Relaxed structures: amorphous Al39Si30K21Ca10 oxide

A learned potential made each cell by melting and quenching, and DFT then relaxed it at 0 K.

A cell of the glass, with its volume free (Al17Ca4K9O60Si13), relaxed in r2SCAN+rVV10:
103
Lattice="11.4174 0 0 0 11.4174 0 0 0 11.4174" pbc="T T T"
Si 11.347 7.738 0.116
O 7.128 10.494 0.25
Al 10.713 0.824 0.403
Si 7.165 5.627 0.465
O 5.593 5.218 0.725
O 1.542 7.77 0.678
K 2.806 0.844 0.774
K 6.456 2.266 0.853
Al 2.769 6.569 1.174
O 0.474 1.902 1.264
O 4.781 10.202 1.265
O 10.865 8.659 1.426
O 9.354 1.161 1.486
O 3.852 7.783 1.915
O 7.729 5.834 2.002
O 2.321 10.005 2.029
Al 1.063 8.807 2.142
K 10.524 5.51 2.259
Si 3.795 9.372 2.296
O 1.911 5.724 2.405
K 8.848 9.918 2.51
O 7.846 3.027 2.808
Si 9.054 1.958 2.87
Si 0.443 2.247 2.862
O 10.389 2.876 3.208
O 1.604 3.308 3.322
Al 7.582 4.676 3.301
K 5.996 7.407 3.486
O 0.639 0.918 3.707
Si 1.975 4.85 3.724
O 1.072 8.334 3.805
O 4.336 9.583 3.804
O 8.761 0.788 3.955
O 6.145 4.818 4.304
O 8.941 5.159 4.329
O 3.482 4.949 4.36
O 10.124 7.61 4.559
O 10.649 10.123 4.703
O 0.993 5.482 4.839
Si 11.335 8.674 4.902
Al 0.01 0.207 5.15
Si 4.84 4.65 5.243
Si 9.24 6.466 5.268
Al 4.552 10.01 5.502
O 7.73 6.945 5.595
Al 8.504 0.918 5.679
O 7.284 2.122 5.858
O 4.727 3.191 5.888
Ca 2.562 7.047 5.949
O 4.898 0.252 5.992
O 10.248 1.239 6.112
O 6.007 9.209 6.093
K 2.404 2.267 6.245
O 1.357 11.392 6.176
Ca 8.253 4.073 6.336
O 0.677 8.569 6.342
Al 5.656 1.795 6.4
O 4.731 5.854 6.382
O 0.052 3.487 6.464
Al 0.295 5.203 6.465
O 10.037 5.854 6.547
O 3.297 9.287 6.576
Al 7.21 8.157 6.708
O 8.041 11.129 6.835
Al 1.69 9.925 6.98
Si 10.688 2.357 7.316
O 8.749 8.688 7.337
O 1.483 5.879 7.512
O 6.87 4.645 7.842
O 9.338 2.934 7.941
Al 5.693 5.849 7.876
Si 8.851 10.189 7.875
Ca 5.806 10.712 8.028
O 5.678 1.594 8.166
O 6.466 7.47 8.161
O 10.288 10.657 8.323
O 0.327 1.798 8.374
O 1.441 10.351 8.704
Al 1.437 0.692 9.088
O 2.921 1.488 9.21
K 9.267 6.534 9.192
O 7.858 10.256 9.23
Ca 7.516 3.107 9.322
K 2.377 7.613 9.365
Al 4.581 1.739 9.519
O 4.946 6.104 9.498
Al 11.21 10.261 9.748
K 0.945 4.342 9.93
Al 6.013 7.543 9.89
O 11.298 8.596 10.171
O 5.281 9.112 10.212
O 4.855 3.238 10.334
O 8.003 1.264 10.392
O 5.05 0.281 10.506
O 0.546 0.291 10.622
Si 8.218 11.144 10.594
Al 4.543 4.89 10.79
O 7.909 4.499 11.031
O 9.77 10.814 11.042
O 7.17 7.078 11.079
O 2.994 5.523 11.241
O 10.867 6.264 11.29
Si 5.538 10.346 11.257

A cell of the glass, with its volume free (Al17Ca4K9O60Si13), relaxed in r2SCAN+rVV10:
103
Lattice="11.6558 0 0 0 11.6558 0 0 0 11.6558" pbc="T T T"
Ca 3.241 1.257 0.006
K 11.63 4.232 0.077
O 6.812 8.507 0.068
K 8.913 2.285 0.19
Si 5.555 7.447 0.155
O 9.439 8.161 0.209
Si 8.281 9.241 0.23
O 1.194 1.719 0.36
O 0.472 8.312 0.679
O 5.86 6.047 0.844
Si 0.019 0.756 0.866
Al 4.277 9.931 0.89
Si 5.855 2.191 1.208
O 4.462 8.167 1.216
Al 1.585 9.748 1.2
O 7.002 0.972 1.284
Al 7.216 5.06 1.325
O 0.418 10.987 1.527
O 8.104 10.102 1.639
O 3.08 10.909 1.79
O 6.459 3.529 1.906
O 4.571 1.58 2.008
O 10.815 1.539 2.057
O 2.116 6.126 2.132
Al 0.77 7.341 2.059
O 5.555 10.606 2.191
Si 7.082 11.25 2.173
O 9.79 3.908 2.367
Al 3.4 7.413 2.558
O 2.018 8.572 2.587
O 0.672 3.652 2.676
Al 4.218 0.055 2.825
O 7.856 5.797 2.784
O 10.991 6.623 2.798
Si 10.926 2.885 3.004
Al 9.535 5.463 3.124
Al 1.722 4.845 3.343
K 6.978 8.207 3.514
O 7.526 11.6 3.668
O 4.514 7.037 3.781
O 3.217 4.214 3.92
Ca 5.352 5.002 3.943
K 10.77 11.254 4.087
O 10.6 2.517 4.521
O 4.155 11.479 4.504
Al 11.293 6.581 4.625
O 1.029 5.577 4.766
K 7.968 2.717 4.899
O 9.92 5.486 4.852
O 4.352 2.393 5.022
Si 3.061 3.353 5.324
O 11.346 8.127 5.291
Al 7.27 11.378 5.38
Si 4.568 0.917 5.631
O 1.682 2.651 5.632
O 6.641 9.766 5.747
O 6.135 0.855 5.972
Ca 11.614 3.944 6.03
O 8.818 0.201 6.084
O 6.073 4.577 6.056
K 4.078 8.684 6.057
O 8.624 8.187 6.212
O 3.465 4.341 6.564
Al 10.356 8.394 6.666
O 3.61 0.706 6.901
K 8.261 5.693 6.88
Si 7.45 8.999 6.933
O 10.595 10.117 6.94
Si 4.949 4.613 7.223
Si 9.404 11.101 7.396
K 1.007 0.693 7.694
O 4.762 6.143 7.798
O 10.406 7.151 7.887
O 8.104 10.178 7.891
O 6.503 8.243 7.98
O 0.175 4.908 8.131
Al 4.226 0.289 8.436
O 5.076 3.618 8.504
O 4.324 10.139 8.583
O 9.857 0.278 8.69
K 2.429 5.894 8.938
Si 10.84 5.936 8.863
Al 5.823 6.926 8.91
O 5.744 0.926 9.021
O 9.53 5.011 9.298
O 7.106 5.913 9.437
O 2.914 0.324 9.649
Al 5.977 2.574 9.573
Ca 6.48 10.44 9.564
O 7.578 3.278 9.704
Si 8.087 4.791 10.028
O 11.074 9.595 10.026
Al 3.47 10.337 10.109
O 11.425 6.604 10.249
Al 10.083 10.984 10.185
O 4.918 7.433 10.332
O 8.447 10.383 10.739
Al 10.997 8.175 10.988
O 4.893 10.74 11.161
O 10.598 0.51 11.336
O 5.388 2.453 11.323
O 2.665 9.561 11.43
O 8.296 4.872 11.638

A cell of the glass, with its volume free (Al17Ca5K9O61Si13), relaxed in r2SCAN+rVV10:
105
Lattice="11.5668 0 0 0 11.5668 0 0 0 11.5668" pbc="T T T"
O 7.934 4.438 0.087
Al 3.557 2.659 0.514
Ca 0.062 3.02 0.572
Al 8.1 0.801 0.737
O 9.294 11.083 0.719
O 0.046 0.803 0.823
O 9.567 6.844 0.788
Si 10.897 10.913 0.986
O 4.974 8.959 1.116
O 4.41 4.032 1.174
Al 8.952 5.293 1.237
Al 3.24 8.467 1.152
O 3.14 6.747 1.423
Ca 5.289 0.285 1.783
O 7.214 1.505 2.047
O 3.106 1.782 2.033
O 10.158 4.196 1.952
Al 3.829 5.361 2.165
Ca 6.331 3.495 2.334
O 11.334 10.254 2.349
O 2.675 9.593 2.376
O 6.941 7.746 2.503
Ca 1.586 0.012 2.572
O 7.843 5.297 2.604
Si 5.772 8.93 2.572
O 6.483 10.338 2.768
O 5.318 5.623 3.047
K 10.436 8.029 3.118
Si 6.751 6.31 3.216
Si 10.868 4.275 3.377
O 2.726 4.559 3.4
Al 3.091 2.723 3.535
O 0.358 2.939 3.509
O 0.072 5.65 3.622
O 4.803 8.468 3.785
Al 3.116 8.91 3.927
O 4.769 2.676 4.114
Al 1.701 5.826 4.311
O 2.275 7.467 4.387
K 8.022 11.512 4.424
O 2.323 1.374 4.535
O 9.992 3.677 4.662
O 6.982 6.26 4.823
O 2.955 10.355 4.916
Si 11.185 2.523 4.971
O 10.626 1.029 5.104
O 8.812 8.103 5.362
Si 2.746 0.213 5.598
Al 4.947 2.366 5.817
O 10.55 10.013 5.769
K 4.487 6.242 5.898
O 1.651 5.423 5.985
Si 7.775 7.001 5.996
O 6.445 1.627 6.338
O 0.379 2.873 6.315
Al 11.193 11.503 6.348
O 4.064 0.776 6.395
Si 9.701 8.896 6.531
O 1.462 11.489 6.607
K 8.334 3.33 6.789
O 4.338 3.638 6.803
O 8.566 5.932 6.898
O 6.666 7.761 6.9
K 1.656 7.884 7.043
O 6.152 10.326 6.977
Al 0.904 4.348 7.06
O 10.654 7.787 7.207
Al 5.659 0.368 7.274
O 8.572 9.473 7.559
Si 6.941 9.16 7.782
Al 9.919 6.381 7.94
O 11.078 5.009 7.982
O 11.039 0.044 8.078
O 2.047 3.901 8.302
Si 3.766 4.085 8.28
Al 1.205 11.294 8.41
O 4.145 5.606 8.554
O 5.498 0.612 8.965
O 1.369 9.656 9.007
O 9.026 3.611 9.303
O 6.52 8.888 9.271
O 2.042 0.821 9.368
O 3.902 2.966 9.438
Al 10.725 4.078 9.468
K 6.588 6.179 9.46
O 9.342 6.664 9.522
Al 2.023 2.548 9.622
O 0.101 2.644 9.708
K 4.315 10.048 9.946
Ca 10.553 0.756 10.104
O 6.712 2.673 10.161
Si 5.857 1.287 10.365
O 0.269 7.635 10.45
Si 0.962 9.084 10.493
Si 8.169 3.225 10.618
K 2.34 5.828 10.609
O 11.042 4.972 10.927
Al 10.452 6.644 10.856
O 11.427 10.144 11.142
O 6.823 0.237 11.211
O 2.092 3.128 11.319
O 2.37 8.934 11.28
O 9.017 2.028 11.358
O 4.643 1.42 11.45
K 7.817 8.94 11.477

A cell of the glass, with its volume free (Al17Ca4K9O60Si13), relaxed in r2SCAN+rVV10:
103
Lattice="11.2868 0 0 0 11.2868 0 0 0 11.2868" pbc="T T T"
O 7.687 3.408 0.028
O 8.502 0.192 0.221
K 4.79 2.818 0.203
O 7.325 5.936 0.276
O 0.135 8.151 0.425
O 1.501 5.269 0.549
O 2.199 10.298 0.522
O 6.544 8.586 0.812
K 5.438 10.879 0.854
O 2.131 2.41 1.085
Al 7.483 4.561 1.427
O 11.232 0.588 1.684
K 4.603 6.812 1.685
Si 10.82 8.355 1.909
Al 7.527 8.764 2.227
O 9.499 9.358 2.168
Al 2.274 10.026 2.243
Al 1.231 1.587 2.264
O 6.001 4.086 2.251
O 8.875 4.596 2.465
O 10.723 6.937 2.613
O 3.704 9.212 2.668
O 0.618 9.397 2.688
Al 10.557 10.705 2.735
O 7.909 7.192 2.77
O 2.432 0.397 2.978
K 1.094 4.97 3.066
Al 9.208 6.158 3.123
O 4.471 2.128 3.238
O 3.605 4.664 3.354
O 6.542 9.647 3.389
Si 4.937 3.765 3.457
O 0.622 2.426 3.658
K 9.084 2.423 3.857
Al 4.864 9.55 3.926
Si 3.578 1.038 4.043
O 10.172 11.116 4.343
O 4.442 11.13 4.641
O 9.472 6.183 4.853
O 5.512 3.909 4.95
K 6.916 7.279 5.031
O 2.626 1.708 5.213
Si 1.077 2.26 5.198
O 4.66 8.388 5.183
Ca 3.303 4.657 5.673
O 1.076 3.776 5.81
Si 10.832 11.054 5.846
K 0.444 7.693 5.851
K 6.947 11.093 5.901
O 11.275 1.383 6.044
O 9.517 3.786 6.018
O 0.881 10.223 6.081
Si 9.133 5.36 6.176
O 2.825 6.732 6.248
Si 4.145 7.609 6.508
O 9.58 10.46 6.743
O 7.734 5.637 6.847
Al 11.024 3.969 6.919
Ca 6.046 3.869 7.128
O 5.344 6.627 7.057
O 7.757 8.423 7.211
O 10.402 5.718 7.258
O 6.572 1.813 7.539
O 3.586 3.495 7.506
Ca 2.545 10.658 7.532
O 3.912 8.721 7.695
Si 8.909 9.364 7.808
Al 6.872 6.737 8.108
O 5.595 10.771 8.192
O 0.072 3.365 8.439
O 10.158 8.399 8.351
O 1.967 1.306 8.563
Si 5.832 1.018 8.699
Si 3.065 2.512 8.681
Al 10.001 6.42 8.893
Al 5.145 9.239 8.87
O 6.417 5.041 9.024
O 8.352 10.329 9.015
O 4.381 1.646 9.133
K 3.784 5.851 9.151
O 8.305 6.698 9.345
O 6.14 7.896 9.411
O 1.57 9.45 9.434
O 9.31 2.059 9.556
Si 10.355 3.263 9.679
O 9.575 4.72 9.739
O 0.248 6.885 9.657
Al 11.219 8.769 9.794
O 2.718 3.512 9.946
Al 7.777 4.963 10.108
O 6.513 1.131 10.171
O 4.135 9.754 10.197
O 10.604 10.365 10.305
Si 8.987 10.269 10.536
Ca 0.816 0.693 10.57
Si 2.689 9.261 10.63
Al 8.039 1.731 10.687
Al 7.343 7.668 10.802
O 0.012 2.965 10.955
O 8.812 8.71 10.955
Al 1.179 6.774 11.143
O 2.686 7.684 11.065
Al 1.601 3.644 11.267

A cell of the glass, with its volume free (Al17Ca4K9O60Si13), relaxed in r2SCAN+rVV10:
103
Lattice="11.3719 0 0 0 11.3719 0 0 0 11.3719" pbc="T T T"
O 6.75 9.432 0.15
K 7.523 4.822 0.416
O 9.569 6.561 0.367
O 4.136 10.724 0.442
O 10.297 9.798 0.587
Al 5.23 0.658 0.707
Al 0.287 8.703 1.043
Al 4.447 3.847 1.31
O 1.895 0.807 1.388
O 4.449 2.034 1.542
O 2.623 6.591 1.497
Al 2.846 10.671 1.547
O 0.136 5.075 1.58
O 9.579 0.782 1.718
O 2.681 3.821 1.723
Si 10.342 6.222 1.73
Si 6.728 9.882 1.708
O 1.572 9.561 1.782
O 6.392 0.104 1.924
Si 9.688 10.502 1.941
Al 2.732 2.09 2.153
Al 1.751 5.266 2.24
O 11.077 7.588 2.284
O 8.272 9.721 2.254
O 5.591 4.303 2.498
O 5.739 8.914 2.48
O 8.545 3.117 2.792
O 9.286 5.901 2.936
Si 9.431 1.753 3.088
O 3.319 10.684 3.242
O 10.532 10.159 3.252
O 10.965 2.237 3.48
Ca 6.559 1.801 3.579
Ca 1.044 11.1 3.589
K 2.522 7.969 3.718
O 2.16 2.042 3.781
Al 8.641 4.568 3.839
Al 5.445 5.092 4.049
O 1.806 5.484 3.977
Al 5.66 8.213 4.044
O 4.818 6.71 4.138
Ca 9.422 8.3 4.084
O 8.612 0.923 4.16
Si 0.804 2.356 4.585
O 7.175 5.203 4.581
O 7.245 7.964 4.701
Si 3.942 10.79 4.726
O 4.738 0.822 4.789
O 4.836 9.467 5.043
O 4.589 4.002 5.16
O 9.68 4.199 5.204
O 0.548 1.038 5.514
Si 1.597 5.12 5.538
O 0.989 3.593 5.576
O 2.632 10.703 5.745
O 6.563 2.192 5.778
Al 4.712 2.336 5.829
Al 7.23 6.593 5.806
K 7.212 10.572 5.933
O 0.256 5.922 6.119
O 9.115 6.537 6.225
O 9.438 9.13 6.242
Si 10.155 5.24 6.325
K 9.593 1.587 6.483
O 2.824 5.415 6.537
Al 1.887 0.699 6.608
O 3.141 1.943 6.603
O 5.891 5.943 6.777
Al 4.499 4.812 6.905
Si 9.007 8.009 7.283
K 4.104 8.234 7.328
O 7.38 7.705 7.412
Al 6.611 2.329 7.506
O 5.048 3.182 7.564
O 10.017 4.596 7.803
O 6.432 0.661 8.058
O 8.103 2.817 8.204
O 1.515 1.013 8.273
Al 3.005 2.077 8.409
Al 6.406 6.352 8.523
O 4.597 5.522 8.694
O 9.711 7.909 8.698
Si 8.823 4.109 8.882
O 7.714 5.284 9.015
O 4.008 0.928 9.2
O 5.211 9.992 9.249
Si 5.45 0.234 9.277
O 2.793 3.559 9.306
K 11.317 6.042 9.647
Si 3.693 4.799 9.851
O 6.299 7.443 9.884
K 2.218 10.397 9.861
O 9.534 3.679 10.235
K 8.697 1.144 10.431
O 2.557 5.872 10.356
Al 5.378 8.789 10.536
O 6.148 0.866 10.63
Ca 8.488 8.066 10.562
O 3.795 8.148 10.948
K 0.518 2.956 11.1
O 4.684 4.39 11.076
O 1.139 7.925 11.077
Si 2.58 7.183 11.355

A cell of the glass, with its volume free (Al15Ca5K9O56Si12), relaxed in r2SCAN+rVV10:
97
Lattice="11.2025 0 0 0 11.2025 0 0 0 11.2025" pbc="T T T"
O 9.253 6.973 0.038
Si 1.585 1.35 0.233
O 0.9 2.809 0.181
K 6.065 3.046 0.229
O 7.885 10.167 0.3
K 0.4 8.962 0.423
Al 9.856 5.208 0.543
O 2.663 5.367 0.45
O 6.604 6.494 0.516
Al 1.511 4.217 0.976
O 3.188 9.689 1.035
Si 8.033 6.893 1.137
K 9.589 1.479 1.169
O 1.413 0.599 1.674
O 0.015 4.998 1.705
Si 7.691 9.855 1.89
O 8.62 5.659 1.995
O 7.757 8.204 2.071
K 4.891 8.004 2.298
Al 2.621 10.681 2.285
O 6.247 10.424 2.352
O 1.838 3.709 2.646
O 8.776 10.443 2.968
Si 0.38 4.199 3.177
O 10.51 2.924 3.257
Al 5.565 0.444 3.39
O 3.88 0.04 3.458
O 5.888 2.184 3.5
O 1.907 9.742 3.602
Ca 7.694 5.918 4.02
K 0.207 0.34 4.244
O 8.592 1.508 4.312
K 3.764 3.966 4.296
O 5.54 6.386 4.404
O 0.336 4.988 4.53
Si 9.55 2.803 4.591
K 0.937 7.521 4.64
Al 3.217 10.08 4.711
Al 8.209 10.717 4.67
O 8.565 4.048 4.833
Al 6.952 2 4.88
O 9.527 7.161 4.877
O 4.298 8.712 4.905
O 6.521 0.185 4.952
O 7.626 9.079 5.265
Si 4.502 7.137 5.382
O 3.156 6.383 5.719
O 10.501 2.562 5.88
Si 8.623 7.984 5.89
O 2.284 2.344 6.027
O 9.304 10.95 6.083
Ca 10.139 5.226 6.242
O 0.493 9.706 6.28
O 3.375 10.814 6.269
O 7.036 2.431 6.533
O 7.791 6.708 6.557
Al 0.767 2.666 6.797
Ca 5.602 9.904 6.753
O 5.29 7.488 6.888
Si 10.308 9.974 6.95
Al 2.846 1.046 7.097
O 9.396 8.603 7.211
O 6.081 4.954 7.426
Si 6.448 6.51 7.476
K 3.628 4.231 7.566
Al 7.256 3.694 7.708
K 2.219 8.307 7.695
O 0.57 4.042 7.814
O 1.058 1.213 7.89
O 11.139 6.537 7.9
Ca 8.067 0.816 8.002
O 3.993 1.613 8.245
O 8.823 4.539 8.156
O 10.351 10.655 8.47
O 6.905 10.255 8.569
Si 0.564 5.343 8.787
O 6.924 7.023 8.936
Si 11.146 0.784 9.01
Ca 9.218 6.892 8.96
O 9.997 1.911 9.139
O 2.138 5.631 9.087
O 7.415 2.698 9.15
O 3.437 10.318 9.328
Al 9.025 3.367 9.532
Al 4.104 0.711 9.733
O 4.543 6.05 9.914
O 10.95 5.248 10.19
Si 2.998 6.221 10.333
Al 5.848 7.106 10.302
Al 6.518 10.268 10.282
O 0.614 0.405 10.437
O 2.652 7.796 10.44
O 5.609 0.5 10.585
O 5.417 8.789 10.623
Al 3.656 9.246 10.653
O 3.097 1.47 10.967
O 8.976 3.808 11.195
